Relaxed structures: Pnma BaI2(100) on Fm-3m LiBr(100)

1 cell of BaI2(100) on 4 of LiBr(100), with [010] along [001]; the film is strained by +3.0% and +1.8% in the plane and −2.2% along its normal. The learned potential PET-MAD placed the film on the substrate, for up to three pairs of terminations. DFT then relaxed up to 6 Å on each side of the interface, with the rest of the substrate held and the rest of the film rigid, and the same atoms of each slab alone.

The interface (10 Ba, 28 Br, 20 I and 28 Li atoms), relaxed in r2SCAN+rVV10:
86
Lattice="3.8478 3.8478 0 -7.6956 7.6956 0 0 0 53.76" pbc="T T F"
Br -1.922 5.768 7.076
Br 1.925 5.768 7.076
Br -5.77 9.615 7.076
Br -1.922 9.615 7.076
Li 0.002 0.001 7.311
Li -3.846 3.849 7.311
Li 0.002 3.849 7.311
Li -3.846 7.697 7.311
Li -1.912 1.931 9.789
Li -5.76 5.779 9.789
Li -1.912 5.779 9.789
Li -5.76 9.627 9.789
Br 0.002 3.845 9.873
Br -3.846 7.692 9.873
Br 0.002 7.692 9.873
Br -3.846 11.54 9.873
Li 0 0 12.556
Br -1.924 1.924 12.556
Br 1.924 1.924 12.556
Li -3.848 3.848 12.556
Li 0 3.848 12.556
Br -5.772 5.772 12.556
Br -1.924 5.772 12.556
Li -3.848 7.696 12.556
Br 0 0 15.277
Li -1.924 1.924 15.277
Li 1.924 1.924 15.277
Br -3.848 3.848 15.277
Br 0 3.848 15.277
Li -5.772 5.772 15.277
Li -1.924 5.772 15.277
Br -3.848 7.696 15.277
Li 0 0 17.997
Br -1.924 1.924 17.997
Br 1.924 1.924 17.997
Li -3.848 3.848 17.997
Li 0 3.848 17.997
Br -5.772 5.772 17.997
Br -1.924 5.772 17.997
Li -3.848 7.696 17.997
Br -3.846 3.853 20.613
Li -5.762 9.62 20.586
Br 0.064 3.79 20.742
Li -1.944 5.8 20.671
Br -3.904 7.759 20.748
Li -1.915 1.921 20.797
Li -5.769 5.778 20.828
Br -7.683 7.69 20.785
Li -3.835 3.853 23.13
Br -1.938 5.795 23.228
Br -1.909 1.921 23.444
Li -7.674 7.707 23.364
Li -0.075 3.938 23.532
Br -5.753 5.757 23.517
Li -3.779 7.635 23.651
Br -5.716 9.572 24.133
I -0.421 4.276 26.341
I -3.316 7.174 26.626
Ba -5.685 9.538 27.588
Ba -3.677 3.686 27.764
I -1.176 1.181 28.586
I -5.853 5.862 29.644
I -1.342 5.198 30.168
I 1.755 2.099 31.137
Ba -3.537 7.395 32.007
Ba -1.614 1.623 32.077
I -4.014 4.021 32.948
I -7.112 7.122 34.001
I -0.081 3.931 34.431
I -3.18 7.031 35.487
Ba 0.189 7.506 36.426
Ba -5.581 9.429 36.358
I -1.254 1.259 37.295
I -5.852 5.856 38.355
I -1.345 5.198 38.779
I 1.755 2.099 39.836
Ba -3.537 7.395 40.706
Ba -1.614 1.623 40.776
I -4.014 4.021 41.647
I -7.179 7.186 42.764
I -0.091 3.958 43.27
I -3.111 6.959 44.209
Ba 0.194 7.495 44.99
Ba -5.529 9.391 45.291
I -1.385 1.401 46.423
I -6.075 6.083 46.76

The strained slab of Pnma BaI2(100) alone (10 Ba and 20 I atoms), relaxed in r2SCAN+rVV10:
30
Lattice="3.8478 3.8478 0 -7.6956 7.6956 0 0 0 34.56" pbc="T T F"
I -0.276 4.123 6.924
I -3.293 7.145 7.319
Ba -3.589 3.591 8.378
Ba -5.578 9.428 8.656
I -1.16 1.164 9.472
I -5.84 5.848 10.439
I -1.356 5.206 10.933
I 1.779 2.073 12.025
Ba -3.512 7.369 12.895
Ba -1.59 1.597 12.965
I -3.99 3.995 13.836
I -7.088 7.096 14.889
I -0.056 3.905 15.318
I -3.155 7.005 16.375
Ba -5.557 9.403 17.246
Ba 0.213 7.48 17.314
I -1.23 1.233 18.183
I -5.827 5.831 19.243
I -1.321 5.172 19.667
I 1.779 2.073 20.723
Ba -3.512 7.369 21.593
Ba -1.59 1.597 21.663
I -3.99 3.995 22.534
I -7.155 7.16 23.651
I -0.067 3.932 24.158
I -3.087 6.933 25.096
Ba 0.218 7.469 25.878
Ba -5.505 9.365 26.179
I -1.361 1.375 27.311
I -6.051 6.057 27.647

The interface (10 Ba, 28 Br, 20 I and 28 Li atoms), relaxed in r2SCAN+rVV10:
86
Lattice="3.8478 3.8478 0 -7.6956 7.6956 0 0 0 53.76" pbc="T T F"
Br -1.922 5.768 6.682
Br 1.925 5.768 6.682
Br -5.77 9.615 6.682
Br -1.922 9.615 6.682
Li 0.002 0.001 6.917
Li -3.846 3.849 6.917
Li 0.002 3.849 6.917
Li -3.846 7.697 6.917
Li -1.912 1.931 9.396
Li -5.76 5.779 9.396
Li -1.912 5.779 9.396
Li -5.76 9.627 9.396
Br 0.002 3.845 9.479
Br -3.846 7.692 9.479
Br 0.002 7.692 9.479
Br -3.846 11.54 9.479
Li 0 0 12.162
Br -1.924 1.924 12.162
Br 1.924 1.924 12.162
Li -3.848 3.848 12.162
Li 0 3.848 12.162
Br -5.772 5.772 12.162
Br -1.924 5.772 12.162
Li -3.848 7.696 12.162
Br 0 0 14.883
Li -1.924 1.924 14.883
Li 1.924 1.924 14.883
Br -3.848 3.848 14.883
Br 0 3.848 14.883
Li -5.772 5.772 14.883
Li -1.924 5.772 14.883
Br -3.848 7.696 14.883
Li 0 0 17.604
Br -1.924 1.924 17.604
Br 1.924 1.924 17.604
Li -3.848 3.848 17.604
Li 0 3.848 17.604
Br -5.772 5.772 17.604
Br -1.924 5.772 17.604
Li -3.848 7.696 17.604
Br -3.836 3.837 20.304
Br 0.02 3.833 20.334
Br 3.833 3.859 20.264
Li -5.765 5.769 20.343
Br -3.864 7.71 20.26
Li -1.915 1.93 20.399
Li 1.918 1.93 20.404
Li -1.914 5.77 20.359
Li -7.662 7.694 22.794
Li -3.822 7.71 22.816
Li -3.794 3.82 22.942
Li 0.016 3.849 22.958
Br -5.827 5.83 22.987
Br -1.931 5.781 22.983
Br -1.857 1.866 23.113
Br -5.747 9.595 23.206
I -0.137 7.829 25.768
I 0.031 3.805 26.313
Ba -2.379 6.22 27.63
Ba 3.02 4.665 27.683
I -2.281 9.937 28.337
I 0.933 6.723 29.591
I 1.552 2.252 29.989
I -3.002 6.804 31.027
Ba -0.598 4.405 31.897
Ba -2.523 10.177 31.967
I 2.773 4.879 32.838
I -0.325 7.979 33.891
I -4.837 8.636 34.321
I -0.241 4.041 35.377
Ba -2.642 6.439 36.248
Ba 3.128 4.516 36.316
I -2.163 9.812 37.185
I 0.935 6.714 38.245
I 1.594 2.208 38.669
I -3.002 6.804 39.726
Ba -0.598 4.405 40.596
Ba -2.523 10.177 40.666
I 2.773 4.879 41.537
I -0.312 7.962 42.441
I -4.887 8.692 42.979
I -0.333 4.136 44.204
Ba -2.753 6.556 44.621
Ba 3.4 4.265 45.072
I -1.822 9.478 46.152
I 1.691 2.13 47.078

The strained slab of Pnma BaI2(100) alone (10 Ba and 20 I atoms), relaxed in r2SCAN+rVV10:
30
Lattice="3.8478 3.8478 0 -7.6956 7.6956 0 0 0 35.84" pbc="T T F"
I -0.233 7.886 7.126
I 0.106 3.7 8.07
Ba -2.37 6.175 9.122
Ba 3.032 4.622 9.563
I -2.246 9.898 9.987
I 0.887 6.766 11.228
I 1.625 2.18 11.768
I -3.002 6.804 12.661
Ba -0.598 4.405 13.531
Ba -2.523 10.177 13.601
I 2.773 4.879 14.472
I -0.325 7.979 15.525
I -4.837 8.636 15.954
I -0.241 4.041 17.011
Ba 3.128 4.516 17.95
Ba -2.642 6.439 17.882
I -2.163 9.812 18.819
I 0.935 6.714 19.879
I 1.594 2.208 20.303
I -3.002 6.804 21.359
Ba -0.598 4.405 22.229
Ba -2.523 10.177 22.299
I 2.773 4.879 23.17
I -0.312 7.962 24.075
I -4.887 8.692 24.612
I -0.333 4.136 25.838
Ba -2.753 6.556 26.255
Ba 3.4 4.265 26.705
I -1.822 9.478 27.785
I 1.691 2.13 28.712
